Relaxed surfaces of Ca2MgPt7P3 (I-4m2)

Miller indices refer to the conventional cell with roughly a = 4.1 Å, c = 26.9 Å. A slab's termination, or an adsorbate's site, needn't be the most stable one. Unless it was free, the lattice is the bulk crystal's, which may come from another functional.

A (116) slab with OH added as an adsorbate (Ca16HMg8OP24Pt56), relaxed in r2SCAN with the first 52 atoms held:
106
Lattice="11.401 0 0 0 15.9315 0 0 0 23.509" pbc="T T F"
Pt 0.226 3.92 6.244
Pt 5.927 3.92 6.244
P 5.66 14.016 6.409
P 11.36 14.016 6.409
P 1.323 1.95 6.599
P 7.024 1.95 6.599
Ca 2.939 4.783 6.704
Ca 8.64 4.783 6.704
Ca 2.829 15.11 6.799
Ca 8.529 15.11 6.799
Mg 5.697 9.89 6.987
Mg 11.398 9.89 6.987
Pt 4.264 12.326 7.022
Pt 9.965 12.326 7.022
Pt 1.399 12.371 7.059
Pt 7.1 12.371 7.059
Pt 1.497 7.594 7.156
Pt 4.181 7.608 7.158
Pt 7.197 7.594 7.156
Pt 9.881 7.608 7.158
Pt 2.832 9.915 7.157
Pt 8.533 9.915 7.157
Pt 5.675 0.192 7.252
Pt 11.376 0.192 7.252
P 5.691 5.854 7.351
P 11.392 5.854 7.351
Pt 2.836 2.077 8.373
Pt 8.536 2.077 8.373
P 2.854 12.62 8.873
P 8.554 12.62 8.873
P 4.281 0.346 9.122
P 9.981 0.346 9.122
Ca 5.688 3.004 9.08
Ca 11.389 3.004 9.08
Pt 1.411 5.817 9.315
Pt 4.288 5.817 9.316
Pt 7.112 5.817 9.315
Pt 9.988 5.817 9.316
Mg 2.848 8.327 9.419
Pt 5.693 8.341 9.412
Mg 8.549 8.327 9.419
Pt 11.394 8.341 9.412
Pt 1.411 10.785 9.384
Pt 4.297 10.816 9.388
Pt 7.112 10.785 9.384
Pt 9.998 10.816 9.388
Ca 5.697 13.618 9.461
Ca 11.397 13.618 9.461
P 2.854 3.961 9.715
P 8.555 3.961 9.715
Pt 2.845 14.613 10.002
Pt 8.545 14.613 10.002
Pt -0.001 0.423 11.009
Pt 5.694 0.42 11.015
P 0.004 11.068 11.293
P 5.709 11.071 11.292
Ca 8.546 1.419 11.548
Ca 2.847 1.408 11.564
Pt 1.439 4.219 11.606
Pt 4.259 4.233 11.628
Pt 7.148 4.219 11.622
Pt 9.964 4.247 11.622
Mg 0.004 6.704 11.591
Pt 2.847 6.686 11.6
Mg 5.697 6.7 11.59
Pt 8.549 6.691 11.594
Pt 1.441 9.216 11.694
Pt 4.265 9.214 11.693
Pt 7.139 9.209 11.694
Pt 9.962 9.211 11.693
Ca 2.84 12.03 11.924
Ca 8.541 12.022 11.929
P 1.425 14.695 11.894
P 7.139 14.686 11.882
P 0.009 2.422 12.141
P 5.694 2.415 12.151
Pt 5.701 12.951 12.635
Pt 11.386 12.95 12.633
P 2.848 9.178 13.656
P 8.545 9.157 13.659
Pt 8.534 14.83 13.754
Pt 2.862 14.871 13.756
Pt 9.952 2.652 13.95
Pt 5.686 5.105 13.851
Pt 11.398 5.103 13.854
Pt 1.343 7.417 13.855
Pt 4.344 7.428 13.856
Pt 7.033 7.409 13.853
Pt 10.057 7.423 13.853
Pt 4.222 2.631 13.992
Pt 1.445 2.678 13.99
Pt 7.114 2.696 13.992
Mg 2.849 5.118 14.012
Mg 8.555 5.129 14.016
Ca 5.711 15.842 14.204
Ca 11.37 15.838 14.208
Ca 0.095 10.243 14.303
Ca 5.795 10.242 14.3
P 4.181 13.104 14.4
P 9.878 13.067 14.41
P 8.515 1.006 14.606
P 2.796 1.005 14.734
Pt 3.088 11.126 14.752
Pt 8.781 11.094 14.764
O 2.667 0.685 16.361
H 2.574 1.518 16.843

A (116) slab with CO added as an adsorbate (CCa16Mg8OP24Pt56), relaxed in r2SCAN with the first 52 atoms held:
106
Lattice="11.401 0 0 0 15.9315 0 0 0 23.509" pbc="T T F"
Pt 0.226 3.92 6.244
Pt 5.927 3.92 6.244
P 5.66 14.016 6.409
P 11.36 14.016 6.409
P 1.323 1.95 6.599
P 7.024 1.95 6.599
Ca 2.939 4.783 6.704
Ca 8.64 4.783 6.704
Ca 2.829 15.11 6.799
Ca 8.529 15.11 6.799
Mg 5.697 9.89 6.987
Mg 11.398 9.89 6.987
Pt 4.264 12.326 7.022
Pt 9.965 12.326 7.022
Pt 1.399 12.371 7.059
Pt 7.1 12.371 7.059
Pt 1.497 7.594 7.156
Pt 4.181 7.608 7.158
Pt 7.197 7.594 7.156
Pt 9.881 7.608 7.158
Pt 2.832 9.915 7.157
Pt 8.533 9.915 7.157
Pt 5.675 0.192 7.252
Pt 11.376 0.192 7.252
P 5.691 5.854 7.351
P 11.392 5.854 7.351
Pt 2.836 2.077 8.373
Pt 8.536 2.077 8.373
P 2.854 12.62 8.873
P 8.554 12.62 8.873
P 4.281 0.346 9.122
P 9.981 0.346 9.122
Ca 5.688 3.004 9.08
Ca 11.389 3.004 9.08
Pt 1.411 5.817 9.315
Pt 4.288 5.817 9.316
Pt 7.112 5.817 9.315
Pt 9.988 5.817 9.316
Mg 2.848 8.327 9.419
Pt 5.693 8.341 9.412
Mg 8.549 8.327 9.419
Pt 11.394 8.341 9.412
Pt 1.411 10.785 9.384
Pt 4.297 10.816 9.388
Pt 7.112 10.785 9.384
Pt 9.998 10.816 9.388
Ca 5.697 13.618 9.461
Ca 11.397 13.618 9.461
P 2.854 3.961 9.715
P 8.555 3.961 9.715
Pt 2.845 14.613 10.002
Pt 8.545 14.613 10.002
Pt 5.695 0.423 11.008
Pt 11.394 0.413 11.005
P 0.001 11.075 11.29
P 5.704 11.086 11.288
Ca 2.847 1.418 11.545
Ca 8.547 1.416 11.545
Pt 1.431 4.235 11.634
Pt 7.155 4.216 11.617
Pt 4.255 4.252 11.625
Pt 9.971 4.264 11.644
Pt 2.829 6.696 11.605
Mg 5.7 6.711 11.591
Pt 8.557 6.694 11.603
Mg 11.398 6.705 11.611
Pt 1.435 9.193 11.696
Pt 4.268 9.218 11.685
Pt 7.132 9.221 11.682
Pt 9.968 9.19 11.7
Ca 2.837 12.032 11.922
Ca 8.544 12.033 11.923
P 1.436 14.694 11.889
P 7.134 14.694 11.885
P 0.006 2.405 12.13
P 5.705 2.415 12.136
Pt 5.69 12.963 12.631
Pt 11.389 12.969 12.629
P 2.867 9.201 13.639
P 8.516 9.207 13.633
Pt 5.685 5.117 13.842
Pt 2.827 14.839 13.755
Pt 8.527 14.841 13.754
Pt 4.248 2.657 13.948
Pt 1.353 7.439 13.904
Pt 4.35 7.439 13.858
Pt 7.034 7.426 13.857
Pt 10.014 7.452 13.914
Pt 1.415 2.703 13.988
Pt 7.112 2.702 13.988
Pt 9.953 2.66 13.953
Mg 2.883 5.121 13.992
Mg 8.508 5.121 13.997
Pt 11.377 5.092 13.958
Ca 5.68 15.854 14.217
Ca 11.381 15.856 14.217
Ca 0.107 10.318 14.296
Ca 5.789 10.253 14.304
P 4.185 13.09 14.409
P 9.879 13.086 14.405
P 2.808 1.013 14.607
P 8.513 1.014 14.598
Pt 3.083 11.128 14.76
Pt 8.782 11.121 14.764
C 0 6.686 15.325
O 11.386 6.699 16.51

A (116) slab with CO added as an adsorbate (CCa16Mg8OP24Pt56), relaxed in r2SCAN with the first 52 atoms held:
106
Lattice="11.401 0 0 0 15.9315 0 0 0 23.509" pbc="T T F"
Pt 0.226 3.92 6.244
Pt 5.927 3.92 6.244
P 5.66 14.016 6.409
P 11.36 14.016 6.409
P 1.323 1.95 6.599
P 7.024 1.95 6.599
Ca 2.939 4.783 6.704
Ca 8.64 4.783 6.704
Ca 2.829 15.11 6.799
Ca 8.529 15.11 6.799
Mg 5.697 9.89 6.987
Mg 11.398 9.89 6.987
Pt 4.264 12.326 7.022
Pt 9.965 12.326 7.022
Pt 1.399 12.371 7.059
Pt 7.1 12.371 7.059
Pt 1.497 7.594 7.156
Pt 4.181 7.608 7.158
Pt 7.197 7.594 7.156
Pt 9.881 7.608 7.158
Pt 2.832 9.915 7.157
Pt 8.533 9.915 7.157
Pt 5.675 0.192 7.252
Pt 11.376 0.192 7.252
P 5.691 5.854 7.351
P 11.392 5.854 7.351
Pt 2.836 2.077 8.373
Pt 8.536 2.077 8.373
P 2.854 12.62 8.873
P 8.554 12.62 8.873
P 4.281 0.346 9.122
P 9.981 0.346 9.122
Ca 5.688 3.004 9.08
Ca 11.389 3.004 9.08
Pt 1.411 5.817 9.315
Pt 4.288 5.817 9.316
Pt 7.112 5.817 9.315
Pt 9.988 5.817 9.316
Mg 2.848 8.327 9.419
Pt 5.693 8.341 9.412
Mg 8.549 8.327 9.419
Pt 11.394 8.341 9.412
Pt 1.411 10.785 9.384
Pt 4.297 10.816 9.388
Pt 7.112 10.785 9.384
Pt 9.998 10.816 9.388
Ca 5.697 13.618 9.461
Ca 11.397 13.618 9.461
P 2.854 3.961 9.715
P 8.555 3.961 9.715
Pt 2.845 14.613 10.002
Pt 8.545 14.613 10.002
Pt 5.695 0.425 11.007
Pt 11.396 0.409 11.003
P 0 11.071 11.3
P 5.705 11.081 11.287
Ca 2.847 1.421 11.546
Ca 8.548 1.418 11.545
Pt 1.437 4.221 11.621
Pt 7.147 4.22 11.619
Pt 9.966 4.249 11.626
Pt 4.259 4.253 11.627
Pt 2.813 6.686 11.619
Mg 5.698 6.709 11.593
Pt 8.57 6.684 11.621
Mg 11.396 6.706 11.604
Pt 1.429 9.193 11.696
Pt 4.264 9.215 11.681
Pt 7.132 9.213 11.678
Pt 9.968 9.186 11.701
Ca 2.837 12.029 11.923
Ca 8.547 12.032 11.921
P 1.44 14.692 11.888
P 7.133 14.695 11.884
P 0.006 2.397 12.129
P 5.704 2.415 12.138
Pt 5.695 12.959 12.626
Pt 11.387 12.975 12.627
P 2.865 9.215 13.626
P 8.519 9.221 13.626
Pt 11.379 5.072 13.841
Pt 2.835 14.84 13.752
Pt 8.528 14.843 13.752
Pt 9.951 2.649 13.948
Pt 5.685 5.118 13.85
Pt 1.369 7.408 13.913
Pt 4.35 7.444 13.856
Pt 7.04 7.428 13.858
Pt 10.005 7.42 13.928
Pt 1.415 2.692 13.983
Pt 4.253 2.66 13.954
Pt 7.111 2.703 13.99
Mg 2.868 5.115 14.015
Mg 8.526 5.112 14.018
Ca 5.684 15.855 14.214
Ca 11.384 15.854 14.215
Ca 5.789 10.244 14.301
Ca 0.127 10.404 14.387
P 4.196 13.099 14.404
P 9.888 13.098 14.411
P 2.815 1.013 14.603
P 8.507 1.012 14.599
Pt 8.746 11.148 14.739
Pt 3.097 11.139 14.757
C 11.397 7.853 15.299
O 0.006 8.565 16.26

A (116) slab with CO added as an adsorbate (CCa16Mg8OP24Pt56), relaxed in r2SCAN with the first 52 atoms held:
106
Lattice="11.401 0 0 0 15.9315 0 0 0 23.509" pbc="T T F"
Pt 0.226 3.92 6.244
Pt 5.927 3.92 6.244
P 5.66 14.016 6.409
P 11.36 14.016 6.409
P 1.323 1.95 6.599
P 7.024 1.95 6.599
Ca 2.939 4.783 6.704
Ca 8.64 4.783 6.704
Ca 2.829 15.11 6.799
Ca 8.529 15.11 6.799
Mg 5.697 9.89 6.987
Mg 11.398 9.89 6.987
Pt 4.264 12.326 7.022
Pt 9.965 12.326 7.022
Pt 1.399 12.371 7.059
Pt 7.1 12.371 7.059
Pt 1.497 7.594 7.156
Pt 4.181 7.608 7.158
Pt 7.197 7.594 7.156
Pt 9.881 7.608 7.158
Pt 2.832 9.915 7.157
Pt 8.533 9.915 7.157
Pt 5.675 0.192 7.252
Pt 11.376 0.192 7.252
P 5.691 5.854 7.351
P 11.392 5.854 7.351
Pt 2.836 2.077 8.373
Pt 8.536 2.077 8.373
P 2.854 12.62 8.873
P 8.554 12.62 8.873
P 4.281 0.346 9.122
P 9.981 0.346 9.122
Ca 5.688 3.004 9.08
Ca 11.389 3.004 9.08
Pt 1.411 5.817 9.315
Pt 4.288 5.817 9.316
Pt 7.112 5.817 9.315
Pt 9.988 5.817 9.316
Mg 2.848 8.327 9.419
Pt 5.693 8.341 9.412
Mg 8.549 8.327 9.419
Pt 11.394 8.341 9.412
Pt 1.411 10.785 9.384
Pt 4.297 10.816 9.388
Pt 7.112 10.785 9.384
Pt 9.998 10.816 9.388
Ca 5.697 13.618 9.461
Ca 11.397 13.618 9.461
P 2.854 3.961 9.715
P 8.555 3.961 9.715
Pt 2.845 14.613 10.002
Pt 8.545 14.613 10.002
Pt 5.698 0.419 11.004
Pt 11.396 0.433 11.006
P 0.002 11.082 11.289
P 5.702 11.08 11.293
Ca 2.842 1.428 11.539
Ca 8.553 1.423 11.543
Pt 4.252 4.245 11.624
Pt 7.161 4.213 11.618
Pt 2.851 6.699 11.593
Mg 5.7 6.705 11.589
Pt 8.538 6.699 11.594
Mg 11.397 6.718 11.585
Pt 1.416 4.273 11.666
Pt 9.994 4.305 11.679
Pt 1.435 9.222 11.691
Pt 4.264 9.215 11.688
Pt 7.134 9.218 11.686
Pt 9.962 9.222 11.689
Ca 2.839 12.029 11.925
Ca 8.539 12.028 11.928
P 1.432 14.697 11.881
P 7.131 14.686 11.884
P 5.709 2.413 12.125
P 0.002 2.425 12.15
Pt 5.687 12.959 12.636
Pt 11.39 12.966 12.628
P 2.853 9.178 13.646
P 8.521 9.188 13.645
Pt 5.683 5.109 13.845
Pt 1.336 7.437 13.826
Pt 10.027 7.457 13.835
Pt 2.829 14.818 13.75
Pt 8.525 14.816 13.754
Pt 4.259 2.645 13.944
Pt 4.348 7.43 13.855
Pt 7.03 7.419 13.854
Pt 9.935 2.627 13.961
Pt 1.434 2.674 13.986
Pt 7.105 2.687 13.987
Mg 2.877 5.121 13.983
Mg 8.512 5.121 13.985
Pt 11.374 5.069 14.097
Ca 5.678 15.839 14.212
Ca 11.379 15.846 14.211
Ca 5.786 10.242 14.304
Ca 0.09 10.272 14.289
P 4.177 13.066 14.411
P 9.89 13.074 14.415
P 2.827 0.991 14.588
P 8.495 0.987 14.59
Pt 3.075 11.102 14.769
Pt 8.77 11.112 14.76
C 0.007 5.301 15.93
O 0.018 5.422 17.071

A (116) slab with H added as an adsorbate (Ca16HMg8P24Pt56), relaxed in r2SCAN with the first 52 atoms held:
105
Lattice="11.401 0 0 0 15.9315 0 0 0 23.509" pbc="T T F"
Pt 0.226 3.92 6.244
Pt 5.927 3.92 6.244
P 5.66 14.016 6.409
P 11.36 14.016 6.409
P 1.323 1.95 6.599
P 7.024 1.95 6.599
Ca 2.939 4.783 6.704
Ca 8.64 4.783 6.704
Ca 2.829 15.11 6.799
Ca 8.529 15.11 6.799
Mg 5.697 9.89 6.987
Mg 11.398 9.89 6.987
Pt 4.264 12.326 7.022
Pt 9.965 12.326 7.022
Pt 1.399 12.371 7.059
Pt 7.1 12.371 7.059
Pt 1.497 7.594 7.156
Pt 4.181 7.608 7.158
Pt 7.197 7.594 7.156
Pt 9.881 7.608 7.158
Pt 2.832 9.915 7.157
Pt 8.533 9.915 7.157
Pt 5.675 0.192 7.252
Pt 11.376 0.192 7.252
P 5.691 5.854 7.351
P 11.392 5.854 7.351
Pt 2.836 2.077 8.373
Pt 8.536 2.077 8.373
P 2.854 12.62 8.873
P 8.554 12.62 8.873
P 4.281 0.346 9.122
P 9.981 0.346 9.122
Ca 5.688 3.004 9.08
Ca 11.389 3.004 9.08
Pt 1.411 5.817 9.315
Pt 4.288 5.817 9.316
Pt 7.112 5.817 9.315
Pt 9.988 5.817 9.316
Mg 2.848 8.327 9.419
Pt 5.693 8.341 9.412
Mg 8.549 8.327 9.419
Pt 11.394 8.341 9.412
Pt 1.411 10.785 9.384
Pt 4.297 10.816 9.388
Pt 7.112 10.785 9.384
Pt 9.998 10.816 9.388
Ca 5.697 13.618 9.461
Ca 11.397 13.618 9.461
P 2.854 3.961 9.715
P 8.555 3.961 9.715
Pt 2.845 14.613 10.002
Pt 8.545 14.613 10.002
Pt 5.692 0.422 11.007
Pt 11.393 0.424 11.008
P 0.002 11.084 11.291
P 5.698 11.077 11.291
Ca 2.844 1.419 11.542
Ca 8.546 1.422 11.542
Pt 1.455 4.218 11.62
Pt 7.141 4.232 11.633
Pt 4.273 4.264 11.633
Pt 9.961 4.252 11.625
Mg 0.004 6.71 11.589
Pt 2.853 6.699 11.594
Mg 5.696 6.71 11.61
Pt 8.546 6.695 11.597
Pt 1.432 9.221 11.685
Pt 4.271 9.192 11.703
Pt 7.136 9.218 11.689
Pt 9.962 9.224 11.689
Ca 2.838 12.035 11.923
Ca 8.536 12.034 11.927
P 1.43 14.695 11.885
P 7.133 14.698 11.886
P 0.003 2.418 12.136
P 5.7 2.416 12.135
Pt 5.685 12.966 12.629
Pt 11.385 12.965 12.632
P 2.826 9.199 13.639
P 8.556 9.195 13.649
Pt 11.392 5.124 13.848
Pt 7.061 7.446 13.847
Pt 2.825 14.843 13.754
Pt 8.524 14.845 13.756
Pt 4.247 2.655 13.948
Pt 9.948 2.666 13.947
Pt 5.729 5.12 13.908
Pt 1.331 7.434 13.853
Pt 10.057 7.446 13.85
Pt 4.338 7.474 13.908
Pt 1.409 2.71 13.989
Pt 7.116 2.719 13.981
Mg 2.831 5.134 13.981
Mg 8.569 5.146 14.021
Ca 5.679 15.858 14.209
Ca 11.376 15.86 14.21
Ca 0.09 10.261 14.302
Ca 5.801 10.27 14.3
P 4.18 13.092 14.408
P 9.877 13.093 14.409
P 2.803 1.017 14.596
P 8.504 1.023 14.593
Pt 3.083 11.123 14.757
Pt 8.781 11.124 14.764
H 4.827 6.181 15.001

A (116) slab with H added as an adsorbate (Ca16HMg8P24Pt56), relaxed in r2SCAN with the first 52 atoms held:
105
Lattice="11.401 0 0 0 15.9315 0 0 0 23.509" pbc="T T F"
Pt 0.226 3.92 6.244
Pt 5.927 3.92 6.244
P 5.66 14.016 6.409
P 11.36 14.016 6.409
P 1.323 1.95 6.599
P 7.024 1.95 6.599
Ca 2.939 4.783 6.704
Ca 8.64 4.783 6.704
Ca 2.829 15.11 6.799
Ca 8.529 15.11 6.799
Mg 5.697 9.89 6.987
Mg 11.398 9.89 6.987
Pt 4.264 12.326 7.022
Pt 9.965 12.326 7.022
Pt 1.399 12.371 7.059
Pt 7.1 12.371 7.059
Pt 1.497 7.594 7.156
Pt 4.181 7.608 7.158
Pt 7.197 7.594 7.156
Pt 9.881 7.608 7.158
Pt 2.832 9.915 7.157
Pt 8.533 9.915 7.157
Pt 5.675 0.192 7.252
Pt 11.376 0.192 7.252
P 5.691 5.854 7.351
P 11.392 5.854 7.351
Pt 2.836 2.077 8.373
Pt 8.536 2.077 8.373
P 2.854 12.62 8.873
P 8.554 12.62 8.873
P 4.281 0.346 9.122
P 9.981 0.346 9.122
Ca 5.688 3.004 9.08
Ca 11.389 3.004 9.08
Pt 1.411 5.817 9.315
Pt 4.288 5.817 9.316
Pt 7.112 5.817 9.315
Pt 9.988 5.817 9.316
Mg 2.848 8.327 9.419
Pt 5.693 8.341 9.412
Mg 8.549 8.327 9.419
Pt 11.394 8.341 9.412
Pt 1.411 10.785 9.384
Pt 4.297 10.816 9.388
Pt 7.112 10.785 9.384
Pt 9.998 10.816 9.388
Ca 5.697 13.618 9.461
Ca 11.397 13.618 9.461
P 2.854 3.961 9.715
P 8.555 3.961 9.715
Pt 2.845 14.613 10.002
Pt 8.545 14.613 10.002
Pt 5.694 0.425 11.008
Pt 11.396 0.413 11.006
P 0.001 11.075 11.291
P 5.703 11.083 11.29
Ca 2.847 1.421 11.544
Ca 8.546 1.418 11.543
Pt 1.438 4.23 11.628
Pt 7.149 4.219 11.619
Pt 4.257 4.253 11.626
Pt 9.968 4.259 11.633
Pt 2.836 6.697 11.601
Mg 5.699 6.71 11.589
Pt 8.552 6.695 11.603
Mg 11.396 6.708 11.614
Pt 1.434 9.204 11.69
Pt 4.265 9.22 11.687
Pt 7.134 9.221 11.686
Pt 9.966 9.203 11.693
Ca 2.837 12.03 11.927
Ca 8.539 12.031 11.926
P 1.435 14.691 11.889
P 7.132 14.693 11.884
P 0.005 2.41 12.127
P 5.704 2.417 12.138
Pt 5.685 12.963 12.634
Pt 11.384 12.964 12.628
P 2.857 9.195 13.642
P 8.525 9.197 13.641
Pt 5.681 5.12 13.847
Pt 2.829 14.841 13.757
Pt 8.527 14.844 13.751
Pt 4.247 2.666 13.949
Pt 9.953 2.665 13.944
Pt 11.374 5.114 13.901
Pt 4.35 7.443 13.855
Pt 7.03 7.428 13.854
Pt 1.346 7.458 13.888
Pt 10.02 7.472 13.898
Pt 1.412 2.704 13.981
Pt 7.116 2.71 13.986
Mg 2.852 5.14 14.005
Mg 8.536 5.14 14.01
Ca 5.681 15.86 14.209
Ca 11.379 15.852 14.209
Ca 0.092 10.284 14.294
Ca 5.787 10.256 14.299
P 4.178 13.086 14.411
P 9.875 13.085 14.404
P 2.808 1.019 14.597
P 8.515 1.019 14.594
Pt 3.075 11.121 14.769
Pt 8.77 11.12 14.767
H 0.07 6.593 14.932

A (116) slab with H added as an adsorbate (Ca16HMg8P24Pt56), relaxed in r2SCAN with the first 52 atoms held:
105
Lattice="11.401 0 0 0 15.9315 0 0 0 23.509" pbc="T T F"
Pt 0.226 3.92 6.244
Pt 5.927 3.92 6.244
P 5.66 14.016 6.409
P 11.36 14.016 6.409
P 1.323 1.95 6.599
P 7.024 1.95 6.599
Ca 2.939 4.783 6.704
Ca 8.64 4.783 6.704
Ca 2.829 15.11 6.799
Ca 8.529 15.11 6.799
Mg 5.697 9.89 6.987
Mg 11.398 9.89 6.987
Pt 4.264 12.326 7.022
Pt 9.965 12.326 7.022
Pt 1.399 12.371 7.059
Pt 7.1 12.371 7.059
Pt 1.497 7.594 7.156
Pt 4.181 7.608 7.158
Pt 7.197 7.594 7.156
Pt 9.881 7.608 7.158
Pt 2.832 9.915 7.157
Pt 8.533 9.915 7.157
Pt 5.675 0.192 7.252
Pt 11.376 0.192 7.252
P 5.691 5.854 7.351
P 11.392 5.854 7.351
Pt 2.836 2.077 8.373
Pt 8.536 2.077 8.373
P 2.854 12.62 8.873
P 8.554 12.62 8.873
P 4.281 0.346 9.122
P 9.981 0.346 9.122
Ca 5.688 3.004 9.08
Ca 11.389 3.004 9.08
Pt 1.411 5.817 9.315
Pt 4.288 5.817 9.316
Pt 7.112 5.817 9.315
Pt 9.988 5.817 9.316
Mg 2.848 8.327 9.419
Pt 5.693 8.341 9.412
Mg 8.549 8.327 9.419
Pt 11.394 8.341 9.412
Pt 1.411 10.785 9.384
Pt 4.297 10.816 9.388
Pt 7.112 10.785 9.384
Pt 9.998 10.816 9.388
Ca 5.697 13.618 9.461
Ca 11.397 13.618 9.461
P 2.854 3.961 9.715
P 8.555 3.961 9.715
Pt 2.845 14.613 10.002
Pt 8.545 14.613 10.002
Pt 5.711 0.445 10.997
Pt 11.396 0.415 11.016
P -0.001 11.078 11.3
P 5.704 11.067 11.3
Ca 2.851 1.411 11.548
Ca 8.555 1.428 11.549
Pt 1.451 4.215 11.623
Pt 4.262 4.247 11.622
Pt 7.147 4.224 11.623
Pt 9.963 4.251 11.627
Mg 0.001 6.708 11.591
Pt 2.847 6.694 11.597
Mg 5.695 6.708 11.596
Pt 8.543 6.695 11.6
Pt 1.429 9.232 11.699
Pt 4.264 9.208 11.681
Pt 7.14 9.213 11.688
Pt 9.959 9.224 11.698
Ca 2.838 12.026 11.916
Ca 8.538 12.033 11.922
P 1.429 14.679 11.878
P 7.134 14.711 11.88
P 0.007 2.414 12.14
P 5.704 2.422 12.144
Pt 5.726 12.971 12.588
Pt 11.384 12.958 12.644
P 2.861 9.229 13.628
P 8.525 9.179 13.659
Pt 2.819 14.788 13.747
Pt 8.529 14.851 13.746
Pt 1.354 7.444 13.84
Pt 10.053 7.443 13.848
Pt 5.664 5.127 13.851
Pt 11.398 5.125 13.852
Pt 7.022 7.426 13.856
Pt 4.337 7.464 13.874
Pt 4.246 2.642 13.953
Pt 1.429 2.686 13.987
Pt 7.112 2.717 13.993
Pt 9.959 2.668 13.957
Mg 2.848 5.138 14.028
Mg 8.546 5.147 14.023
Ca 5.661 15.815 14.211
Ca 11.387 15.853 14.226
Ca 5.733 10.291 14.314
P 4.154 12.928 14.345
Ca 0.056 10.232 14.394
P 9.857 13.083 14.409
P 2.818 0.969 14.595
P 8.508 1.024 14.592
Pt 8.732 11.123 14.749
Pt 2.884 11.095 14.913
H 1.891 10.358 16.004
